Relaxed structures: F-43m ZnS(100) on I-42m Cu2CdSnS4(001)

2 cells of ZnS(100) on 1 of Cu2CdSnS4(001), with [001] along [100]; the film is strained by +3.5% and +3.5% in the plane and −4.4% along its normal. The learned potential PET-MAD placed the film on the substrate, for up to three pairs of terminations. DFT then relaxed up to 6 Å on each side of the interface, with the rest of the substrate held and the rest of the film rigid, and the same atoms of each slab alone.

The interface (5 Cd, 10 Cu, 34 S, 5 Sn and 14 Zn atoms), relaxed in r2SCAN+rVV10:
68
Lattice="5.559 0 0 0 5.559 0 0 0 56" pbc="T T F"
S 4.006 1.345 6.644
Cu 0.001 2.786 6.564
S 1.565 4.215 6.644
Cd 0.002 0 8.149
Sn 2.784 2.78 8.179
S 1.438 1.434 9.706
S 4.131 4.121 9.705
Cu 0.003 2.775 10.88
Cu 2.784 5.553 10.877
S 4.217 1.342 12.078
S 1.342 4.217 12.078
Sn 0 0 13.597
Cd 2.78 2.78 13.597
S 1.342 1.342 15.117
S 4.217 4.217 15.117
Cu 2.78 0 16.311
Cu 0 2.78 16.311
S 4.122 1.437 17.506
S 1.437 4.122 17.506
Cd 0 0 19.026
Sn 2.78 2.78 19.026
S 1.437 1.437 20.545
S 4.122 4.122 20.545
Cu 2.78 0 21.74
Cu 0 2.78 21.74
S 4.217 1.342 22.934
S 1.342 4.217 22.934
Sn 0 0 24.454
Cd 2.78 2.78 24.454
S 1.342 1.342 25.974
S 4.217 4.217 25.974
Cu 0.002 2.778 27.159
Cu 2.778 5.553 27.16
S 4.109 1.454 28.346
S 1.442 4.111 28.351
Cd 5.552 0.004 29.815
Sn 2.777 2.781 29.887
S 1.393 1.43 31.364
S 4.168 4.122 31.368
Cu 0.001 2.773 32.663
Zn 2.778 5.557 32.725
S 4.195 1.392 33.84
S 1.358 4.164 33.839
Zn 2.777 2.778 35.108
Zn 5.557 5.557 35.139
S 1.392 1.394 36.397
S 4.165 4.159 36.397
Zn 0 2.777 37.681
Zn 2.779 5.557 37.677
S 4.172 1.385 38.961
S 1.393 4.164 38.961
Zn 2.783 2.775 40.244
Zn 0.003 5.554 40.244
S 1.393 1.385 41.528
S 4.172 4.164 41.528
Zn 0.003 2.775 42.811
Zn 2.783 5.554 42.811
S 4.172 1.385 44.094
S 1.393 4.164 44.094
Zn 2.782 2.774 45.378
Zn 0.002 5.552 45.355
S 1.38 1.373 46.657
S 4.18 4.175 46.658
Zn 5.557 2.772 47.956
Zn 2.778 5.552 47.957
S 4.059 1.492 49.282
S 1.5 4.05 49.282
Zn 0.001 5.55 49.436

The strained slab of F-43m ZnS(100) alone (14 S and 14 Zn atoms), relaxed in r2SCAN+rVV10:
28
Lattice="5.559 0 0 0 5.559 0 0 0 30.24" pbc="T T F"
Zn 2.781 5.557 7.21
S 4.281 1.5 7.363
S 1.279 4.057 7.366
Zn 2.778 2.776 8.688
Zn 5.556 5.556 8.687
S 1.399 1.376 9.993
S 4.162 4.173 9.993
Zn 0.002 2.775 11.264
Zn 2.782 5.555 11.286
S 4.172 1.385 12.556
S 1.393 4.164 12.556
Zn 2.783 2.775 13.839
Zn 0.003 5.554 13.839
S 1.393 1.385 15.122
S 4.172 4.164 15.122
Zn 0.003 2.775 16.406
Zn 2.783 5.554 16.406
S 4.172 1.385 17.689
S 1.393 4.164 17.689
Zn 0.002 5.552 18.949
Zn 2.782 2.774 18.973
S 1.38 1.373 20.252
S 4.18 4.175 20.253
Zn 5.557 2.772 21.551
Zn 2.778 5.552 21.552
S 4.059 1.492 22.877
S 1.5 4.05 22.876
Zn 0.001 5.55 23.03

The interface (5 Cd, 10 Cu, 34 S, 5 Sn and 14 Zn atoms), relaxed in r2SCAN+rVV10:
68
Lattice="5.559 0 0 0 5.559 0 0 0 60.48" pbc="T T F"
Cu 0.001 2.786 7.544
S 4.006 1.345 7.623
S 1.565 4.215 7.623
Cd 0.002 0 9.129
Sn 2.784 2.78 9.158
S 1.438 1.434 10.686
S 4.131 4.121 10.685
Cu 0.003 2.775 11.86
Cu 2.784 5.553 11.857
S 4.217 1.342 13.057
S 1.342 4.217 13.057
Sn 0 0 14.577
Cd 2.78 2.78 14.577
S 1.342 1.342 16.097
S 4.217 4.217 16.097
Cu 2.78 0 17.291
Cu 0 2.78 17.291
S 4.122 1.437 18.486
S 1.437 4.122 18.486
Cd 0 0 20.005
Sn 2.78 2.78 20.005
S 1.437 1.437 21.525
S 4.122 4.122 21.525
Cu 2.78 0 22.719
Cu 0 2.78 22.719
S 4.217 1.342 23.914
S 1.342 4.217 23.914
Sn 0 0 25.433
Cd 2.78 2.78 25.433
S 1.342 1.342 26.953
S 4.217 4.217 26.953
Cu 5.558 2.778 28.144
Cu 2.773 5.553 28.151
S 4.123 1.433 29.324
S 1.419 4.123 29.343
Sn 2.77 2.77 30.846
Cd 5.541 5.554 30.882
S 1.545 1.349 32.378
S 4.023 4.17 32.38
Cu 5.346 2.508 32.919
S 4.314 1.257 34.568
Zn 0.021 0.373 36.108
Zn 3.413 2.525 36.098
S 1.692 1.436 37.301
S 4.483 4.197 37.294
Zn 3.056 0.002 38.585
Zn 0.304 2.817 38.61
S 4.457 1.406 39.869
S 1.685 4.194 39.886
Zn 0.293 0.023 41.16
Zn 3.073 2.802 41.16
S 1.683 1.412 42.444
S 4.463 4.192 42.444
Zn 3.073 0.023 43.727
Zn 0.293 2.802 43.727
S 4.463 1.412 45.01
S 1.683 4.192 45.01
Zn 0.293 0.023 46.294
Zn 3.073 2.802 46.294
S 1.682 1.413 47.59
S 4.462 4.192 47.558
Zn 3.09 0.001 48.855
Zn 0.269 2.822 48.858
S 4.46 1.409 50.153
S 1.684 4.189 50.152
Zn 0.634 0.357 51.337
Zn 2.73 2.454 51.34
S 1.67 1.416 52.921

The strained slab of F-43m ZnS(100) alone (14 S and 14 Zn atoms), relaxed in r2SCAN+rVV10:
28
Lattice="5.559 0 0 0 5.559 0 0 0 32" pbc="T T F"
S 4.449 1.404 6.806
Zn 5.508 0.367 8.388
Zn 3.414 2.463 8.391
S 1.68 1.411 9.574
S 4.463 4.191 9.575
Zn 0.311 2.82 10.87
Zn 3.049 5.558 10.868
S 4.462 1.408 12.136
S 1.683 4.188 12.167
Zn 0.293 0.019 13.433
Zn 3.073 2.798 13.433
S 1.683 1.408 14.716
S 4.463 4.188 14.716
Zn 3.073 0.019 15.999
Zn 0.293 2.798 15.999
S 4.463 1.408 17.283
S 1.683 4.188 17.283
Zn 0.293 0.019 18.566
Zn 3.073 2.798 18.566
S 4.462 4.188 19.831
S 1.682 1.409 19.863
Zn 0.269 2.818 21.13
Zn 3.09 5.556 21.127
S 4.46 1.405 22.425
S 1.684 4.185 22.425
Zn 0.634 0.353 23.61
Zn 2.73 2.449 23.613
S 1.67 1.412 25.194
